Relaxed structures from a DFT study of Hf(MeCp)2Me(OMe) adsorbed on amorphous Al2O3 with 7.2 OH per nm²

They can include metastable forms and reference structures, such as a clean host or a free molecule. Learned potentials proposed many of the starting structures, and made any amorphous part.

A slab (Al72C14H48HfO123), relaxed in r2SCAN+rVV10 with the first 104 atoms held:
258
Lattice="14.9465 0 0 -0.4733 14.8365 0 0 0 36" pbc="T T F"
H 10.179 3.767 5
H 2.469 11.185 5
H 1.038 0.044 5.199
H 8.275 7.462 5.199
H 3.041 3.541 5.731
H 10.277 10.959 5.731
O 0.355 0.411 5.761
O 10.582 3.503 5.829
O 7.592 7.829 5.761
O 2.872 10.921 5.829
H 12.92 3.476 6.071
H 5.21 10.895 6.071
O 3.419 3.941 6.52
O 10.655 11.36 6.52
H 5.532 0.909 6.611
H 12.769 8.327 6.611
O 12.959 4.206 6.703
H 6.51 6.627 6.696
O 5.249 11.624 6.703
H 13.746 14.045 6.696
O 0.907 3.279 6.923
O 9.609 5.759 6.856
O 8.144 10.697 6.923
O 1.899 13.177 6.856
O 2.869 1.349 7.008
O 5.553 1.782 7.013
O 10.105 8.767 7.008
O 12.79 9.2 7.013
O 9.796 0.95 7.106
Al 0.861 1.464 7.097
Al 9.611 2.621 7.104
O 7.967 3.343 7.13
Al 11.228 4.802 7.081
O 2.086 8.368 7.106
Al 8.097 8.883 7.097
Al 1.901 10.039 7.104
O 0.257 10.761 7.13
Al 3.518 12.22 7.081
O 6.423 5.827 7.281
O 13.659 13.245 7.281
Al 8.091 5.105 7.485
Al 0.382 12.523 7.485
Al 4.02 2.601 7.626
O 11.853 6.381 7.639
Al 11.257 10.019 7.626
O 4.143 13.8 7.639
O 14.057 1.818 7.656
O 6.348 9.236 7.656
Al 2.06 4.405 7.78
Al 10.14 7.227 7.85
Al 9.296 11.824 7.78
Al 2.43 14.646 7.85
Al 14.329 3.701 7.858
Al 6.62 11.12 7.858
O 3.364 5.818 8.201
O 10.601 13.236 8.201
Al 6.812 2.434 8.336
O 10.482 3.667 8.326
Al 14.049 9.853 8.336
O 2.772 11.086 8.326
Al 10.332 0.011 8.432
O 1.192 0.202 8.424
Al 2.622 7.429 8.432
O 8.428 7.62 8.424
O 5.396 3.583 8.509
O 0.506 5.039 8.528
Al 5.085 5.312 8.5
O 12.633 11.001 8.509
O 7.743 12.458 8.528
Al 12.322 12.73 8.5
O 2.82 3.28 8.972
O 10.057 10.698 8.972
Al 12.64 7.015 9.114
Al 4.93 14.433 9.114
O 6.635 0.832 9.174
Al 13.199 1.683 9.16
O 8.344 5.219 9.245
O 13.872 8.251 9.174
Al 5.489 9.102 9.16
O 0.634 12.637 9.245
O 11.574 0.961 9.329
O 3.864 8.38 9.329
O 13.266 3.426 9.36
O 5.556 10.844 9.36
O 3.74 0.205 9.503
O 10.977 7.623 9.503
O 8.234 2.634 9.619
O 0.524 10.053 9.619
Al 7.493 6.851 9.739
O 1.411 7.275 9.674
Al -0.216 14.27 9.739
O 8.648 14.694 9.674
Al 9.451 3.925 9.782
Al 1.741 11.344 9.782
O 5.783 6.028 9.955
O 13.02 13.446 9.955
O 13.334 5.786 10.122
O 5.624 13.205 10.122
Al 0.323 5.853 10.183
Al 7.559 13.271 10.183
O 14.385 0.993 10.252
O 6.675 8.411 10.252
Al 7.978 1.094 10.604
Al 0.268 8.512 10.604
Al 2.655 3.554 10.639
Al 9.893 10.973 10.644
Al 12.512 4.326 10.7
Al 4.81 11.745 10.717
O 10.707 4.464 10.951
O 3.002 11.887 10.951
Al 2.932 0.41 11.084
Al 11.047 0.918 11.084
Al 10.176 7.829 11.087
Al 3.339 8.346 11.08
O 1.124 4.373 11.199
O 8.617 6.935 11.216
O 8.358 11.793 11.202
O 0.902 14.356 11.215
O 4.002 4.337 11.488
O 11.237 11.758 11.504
O 9.548 1.702 11.57
O 2.82 2.101 11.577
O 0.144 6.92 11.621
O 1.838 9.119 11.57
O 10.062 9.518 11.578
O 7.392 14.337 11.614
O 6.63 1.697 11.745
O 12.358 2.048 11.659
Al 5.179 5.749 11.685
O 4.654 9.471 11.656
Al 12.423 13.169 11.69
O 13.87 9.115 11.77
Al 13.951 1.243 11.897
Al 6.242 8.659 11.897
O 3.721 6.924 12.052
O 10.962 14.34 12.07
O 11.374 7.187 12.183
O 3.651 14.592 12.174
O 6.642 4.767 12.324
O 13.876 12.19 12.337
O 12.697 4.536 12.512
O 6.224 7.066 12.528
O 5.004 11.96 12.534
O 13.468 14.491 12.537
Al 7.809 6.286 12.71
Al 0.113 13.72 12.724
Al 5.416 0.777 12.75
Al 6.641 3.102 12.816
Al 10.84 4.868 12.804
Al 12.658 8.204 12.78
Al 13.883 10.528 12.838
Al 3.151 12.321 12.809
Al 0.686 3.834 12.882
Al 7.908 11.266 12.887
O 14.474 2.517 12.96
Al 3.667 3.419 13.028
O 6.785 9.918 12.966
Al 10.899 10.843 13.043
Al 9.479 2.053 13.313
O 9.11 5.161 13.328
Al 0.341 6.879 13.325
Al 1.777 9.483 13.313
O 1.405 12.592 13.34
Al 7.574 14.284 13.314
Al 4.84 10.228 13.447
O 5.057 2.442 13.475
Al 12.555 2.797 13.459
O 10.794 3.176 13.535
O 12.293 9.868 13.504
O 3.083 10.612 13.526
H 0.996 11.688 13.647
H 8.693 4.262 13.654
O 8.064 2.919 13.802
O 2.061 3.113 13.797
O 0.11 5.203 13.808
O 0.363 10.339 13.807
O 9.286 10.529 13.791
O 7.353 12.622 13.843
O 9.494 0.331 13.882
O 3.961 5.084 13.881
Al 3.505 6.982 13.919
O 13.623 7.216 13.919
O 1.79 7.752 13.881
O 11.175 12.496 13.916
Al 10.737 14.397 13.943
O 5.919 14.648 13.866
O 1.328 0.047 13.95
O 8.539 7.441 13.951
Al 13.164 5.437 14.092
O 12.309 1.104 14.176
O 4.586 8.519 14.156
Al 5.461 12.869 14.226
O 11.385 5.75 14.346
O 3.675 13.185 14.352
Al 1.571 1.633 14.693
Al 8.754 9.05 14.651
O 13.111 3.796 14.946
H 4.01 5.031 14.852
Al 9.854 6.5 14.863
O 5.39 11.162 14.945
H 11.232 12.431 14.885
Al 2.168 13.955 14.897
H 12.735 0.955 15.029
H 4.905 8.417 15.061
H 13.919 3.41 15.344
O 3.032 0.861 15.433
O 10.255 8.278 15.365
H 6.186 10.78 15.368
O 3.61 6.66 15.683
O 10.827 14.081 15.699
O 0.351 2.2 15.8
O 7.579 9.593 15.811
H 5.995 14.175 15.911
H 3.752 1.168 16.033
H 5.666 3.541 15.978
H 10.913 8.602 15.979
H 3.896 3.367 16.096
H 7.839 2.453 16.186
O 9.156 5.765 16.258
H 3.025 7.134 16.273
O 1.515 13.25 16.33
H 10.447 14.703 16.319
H 1.428 12.3 16.396
H 9.497 4.914 16.535
H 0.185 1.685 16.591
C 4.844 3.219 16.627
H 7.407 9.041 16.574
H 8.198 14.768 16.559
H 4.675 13.228 16.712
C 5.657 13.688 16.831
O 4.974 1.865 16.985
C 7.986 1.968 17.144
H 6.384 12.931 17.132
C 8.42 0.637 17.337
H 4.821 3.864 17.51
H 7.222 4.534 17.77
Hf 6.046 0.681 18.163
H 2.517 1.863 18.157
H 2.749 14.038 18.256
C 7.748 2.553 18.416
C 8.448 0.382 18.729
C 7.369 3.974 18.693
C 3.435 14.439 18.994
C 2.885 1.97 19.179
H 8.168 4.474 19.247
H 8.254 14.286 19.198
H 3.298 2.974 19.289
H 6.462 4.054 19.298
C 8.036 1.563 19.39
H 4.785 12.713 19.407
C 3.891 0.918 19.502
C 4.515 13.74 19.598
H 2.027 1.892 19.852
C 5.004 1.052 20.373
H 7.965 1.702 20.458
C 5.184 14.626 20.46
H 5.264 1.944 20.927
H 6.051 14.399 21.061

The free adsorbate (C14H20HfO), relaxed in r2SCAN+rVV10:
36
C14H20HfO
Hf 0.064 0.142 0.181
C -2.31 0.437 1
C -2.388 0.542 -0.413
C -3.221 -0.308 -1.315
C -1.658 1.696 -0.784
C -1.162 2.314 0.389
C -1.57 1.538 1.492
H -2.768 -0.337 1.598
H -2.854 -0.286 -2.342
H -4.249 0.063 -1.328
H -3.254 -1.346 -0.983
H -1.509 2.04 -1.798
H -0.544 3.199 0.431
H -1.337 1.731 2.525
C 1.011 -1.695 -1.285
C 1.625 -1.882 -0.029
C 3.082 -1.741 0.267
C 0.6 -2.241 0.886
C -0.63 -2.28 0.197
C -0.379 -1.916 -1.151
H 1.516 -1.372 -2.183
H 3.649 -2.559 -0.185
H 3.269 -1.762 1.339
H 3.477 -0.804 -0.13
H 0.748 -2.441 1.937
H -1.591 -2.525 0.622
H -1.105 -1.866 -1.946
C 1.045 0.434 2.192
H 2.051 0.004 2.198
H 1.15 1.505 2.394
H 0.504 0 3.04
C 1.756 2.381 -1.38
O 1.37 1.173 -0.812
H 2.244 2.215 -2.348
H 2.468 2.9 -0.728
H 0.9 3.049 -1.546
